Relaxed point defects in Ag2CdSiTeSe3 (Cm)

Each is one defect in a periodic cell, named by the atoms that it adds and removes. Nearby atoms may have rearranged, and its site needn't be the most stable one. Unless it was free, the lattice is the bulk crystal's, which may come from another functional.

One Te vacancy (Ag16Cd8Se24Si8Te7), relaxed in r2SCAN+rVV10:
63
Lattice="-8.4528 -8.2721 -0.0462 8.4528 -8.2721 0.0462 -25.1759 0 12.0076" pbc="T T T"
Ag -4.189 -10.481 -0.012
Ag 0.053 -10.217 0.023
Ag 0.053 -6.324 0.023
Ag -4.189 -6.06 -0.012
Ag 0.015 -14.685 0.066
Ag 0.015 -1.857 0.066
Se -2.145 -14.716 1.576
Se 2.103 -10.61 1.64
Se -6.335 -10.509 1.58
Se -2.11 -10.098 1.582
Se -2.11 -6.443 1.582
Se -6.335 -6.033 1.58
Se 2.103 -5.931 1.64
Se -2.145 -1.825 1.576
Cd -14.66 -8.271 2.947
Si -6.399 -12.359 2.963
Cd -2.099 -12.373 2.999
Si -10.536 -8.271 2.955
Si -2.188 -8.271 2.982
Si -6.399 -4.183 2.963
Cd -2.099 -4.169 2.999
Cd -6.184 -8.271 3.058
Ag -8.692 -9.601 4.186
Ag -8.692 -6.941 4.186
Se -12.352 -8.271 4.34
Se -8.232 -12.164 4.369
Te -17.08 -8.271 4.439
Se -8.232 -4.378 4.369
Te -12.903 -12.376 4.503
Se -3.949 -8.271 4.459
Te -12.903 -4.165 4.503
Ag -16.827 -10.556 5.997
Ag -16.827 -5.985 5.997
Ag -12.724 -14.546 6.226
Ag -12.404 -10.167 6.208
Ag -12.404 -6.374 6.208
Ag -12.724 -1.995 6.226
Se -14.997 -14.77 7.442
Se -14.997 -1.771 7.442
Se -18.958 -10.579 7.533
Se -10.212 -10.604 7.492
Se -14.695 -10.115 7.513
Se -14.695 -6.426 7.513
Se -18.958 -5.962 7.533
Se -10.212 -5.937 7.492
Si -23.296 -8.271 8.83
Si -18.998 -12.455 8.879
Cd -14.752 -12.508 8.851
Cd -18.948 -8.271 8.939
Si -14.772 -8.271 8.891
Cd -10.417 -8.271 8.854
Si -18.998 -4.087 8.879
Cd -14.752 -4.034 8.851
Se -20.88 -12.44 10.195
Se -20.88 -4.101 10.195
Te -29.679 -8.271 10.345
Se -25.085 -8.271 10.277
Se -16.605 -8.271 10.256
Te -21.325 -8.271 10.449
Te -25.51 -12.451 10.457
Te -25.51 -4.091 10.457
Ag -20.962 -10.535 12.023
Ag -20.962 -6.007 12.023
